Relaxed structures: Zn0.5625Mg0.4375S0.5Se0.5/Ge on GaAs(110)

Each layer is strained to the substrate's lattice, and an alloy is one quasirandom cell.

Bulk Zn0.5625Mg0.4375S0.5Se0.5, strained in its (110) plane (7 Mg, 8 S, 8 Se and 9 Zn atoms), relaxed in r2SCAN+rVV10:
32
Lattice="7.9917 0 0 0 11.302 0 0 0 7.94" pbc="T T T"
Zn 7.903 0.102 1.033
Se 6.01 4.202 0.997
Zn 4.024 5.633 1.016
Se 1.978 10.052 1.026
Zn 4.089 0.054 1.095
Se 1.98 4.286 1.07
Zn 7.957 5.683 1.071
S 6.02 9.984 1.094
S 4.017 1.489 2.943
S 7.977 1.458 2.935
Zn 1.981 2.73 2.947
Zn 6.019 2.772 2.99
S 7.885 7.028 2.996
Se 4.064 7.105 2.951
Mg 1.887 8.449 3.007
Zn 6.061 8.522 2.955
Mg 4.015 11.259 4.849
Mg 7.969 0.03 4.933
S 6.091 4.101 4.937
Se 1.928 4.186 4.903
Mg 4.107 5.514 4.935
Zn 7.907 5.597 4.886
S 1.972 9.934 4.931
S 6.02 9.871 4.876
Zn 6.081 2.813 6.906
Se 7.961 6.99 6.93
Mg 1.989 8.54 6.916
Se 4.088 1.384 6.973
S 7.913 1.367 6.996
Mg 1.929 2.748 6.997
Se 4.018 7.033 6.969
Mg 5.995 8.613 6.977

A superlattice of the two layers (64 Ge, 14 Mg, 16 S, 16 Se and 18 Zn atoms), relaxed in r2SCAN:
128
Lattice="7.9917 0 0 0 11.302 0 0 0 31.8675" pbc="T T T"
Zn 4.009 5.621 0.934
Zn 7.901 0 0.965
Se 1.988 4.151 1.042
Zn 7.972 5.67 1.011
Se 1.993 9.887 1.01
Zn 4.094 11.298 0.984
Se 6.002 4.138 1.054
S 6.009 9.81 1.052
Zn 1.983 2.521 2.903
Zn 6.067 8.333 2.935
S 4.02 1.302 2.955
S 7.973 1.267 2.958
Zn 6.018 2.583 2.995
Se 4.069 6.931 3
S 7.902 6.864 3.043
Mg 1.909 8.259 3.002
Se 1.926 4.008 4.842
S 6.021 9.7 4.847
Mg 4.018 11.077 4.845
S 6.08 3.927 4.931
Zn 7.901 5.41 4.883
S 1.971 9.767 4.899
Mg 7.966 11.153 4.939
Mg 4.096 5.333 4.954
Mg 1.919 2.568 6.933
Zn 6.074 2.627 6.891
Se 7.967 6.806 6.916
Mg 1.987 8.349 6.864
Mg 6.004 8.414 6.928
Se 4.077 1.209 6.952
S 7.911 1.189 6.984
Se 4.017 6.855 6.974
Se 6.011 4.019 8.915
Se 1.983 4.093 8.95
Se 1.981 9.856 8.911
Zn 7.906 11.202 8.943
Zn 4.023 5.447 8.954
Zn 7.963 5.493 8.983
S 6.019 9.792 8.964
Zn 4.087 11.16 8.994
S 7.976 1.255 10.845
Zn 1.983 2.517 10.804
Zn 6.068 8.338 10.814
S 4.018 1.282 10.851
Zn 6.017 2.567 10.888
Se 4.07 6.918 10.895
S 7.902 6.855 10.895
Mg 1.909 8.274 10.895
Se 1.925 3.978 12.746
Zn 7.902 5.359 12.726
S 6.021 9.706 12.709
S 6.081 3.898 12.815
Mg 4.095 5.287 12.841
S 1.968 9.774 12.797
Mg 4.016 11.077 12.771
Mg 7.963 11.161 12.862
Se 7.978 6.798 14.767
Mg 1.974 8.401 14.787
Mg 6.008 8.416 14.766
S 7.895 1.247 14.926
Se 4.084 1.289 14.87
Mg 1.907 2.639 14.897
Zn 6.08 2.809 14.935
Se 3.999 6.857 14.864
Ge 6.009 4.287 16.838
Ge 1.985 9.993 16.816
Ge 5.998 9.969 16.836
Ge 1.999 4.295 16.86
Ge 4.003 0.054 17.045
Ge 7.975 0.082 17.026
Ge 0.008 5.684 17.032
Ge 4.001 5.67 17.053
Ge 0.005 1.642 18.914
Ge 3.99 1.632 18.917
Ge 5.992 3.029 18.927
Ge 1.999 3.052 18.949
Ge 4.001 7.285 18.901
Ge 7.99 7.29 18.893
Ge 1.997 8.703 18.893
Ge 5.996 8.699 18.917
Ge 0.003 0.186 20.891
Ge 3.994 0.19 20.9
Ge 2 4.441 20.945
Ge 5.991 4.444 20.915
Ge 0.001 5.851 20.891
Ge 3.994 5.857 20.899
Ge 2 10.074 20.914
Ge 5.993 10.082 20.928
Ge 0 1.608 22.887
Ge 3.996 1.609 22.896
Ge 1.997 3.021 22.929
Ge 5.994 3.023 22.907
Ge 3.997 7.266 22.899
Ge 7.99 7.263 22.897
Ge 1.997 8.673 22.914
Ge 5.994 8.678 22.93
Ge 3.997 0.198 24.894
Ge 7.99 0.201 24.889
Ge 1.997 4.434 24.922
Ge 5.994 4.431 24.907
Ge 3.997 5.843 24.887
Ge 7.99 5.845 24.894
Ge 1.996 10.09 24.906
Ge 5.995 10.086 24.932
Ge 0.001 1.608 26.885
Ge 3.994 1.609 26.889
Ge 1.997 3.025 26.922
Ge 5.994 3.02 26.909
Ge 0.002 7.251 26.896
Ge 3.993 7.254 26.879
Ge 1.997 8.667 26.898
Ge 5.994 8.66 26.931
Ge 0 0.2 28.877
Ge 3.995 0.204 28.883
Ge 2.001 4.446 28.923
Ge 5.992 4.462 28.897
Ge 0 5.867 28.913
Ge 3.996 5.874 28.888
Ge 1.999 10.093 28.888
Ge 5.993 10.096 28.926
Ge 1.997 2.861 30.799
Ge 5.995 2.887 30.771
Ge 2 8.552 30.793
Ge 7.975 1.478 30.947
Ge 5.996 8.575 30.864
Ge 4.014 1.475 30.959
Ge 0 7.158 30.993
Ge 3.999 7.154 30.966
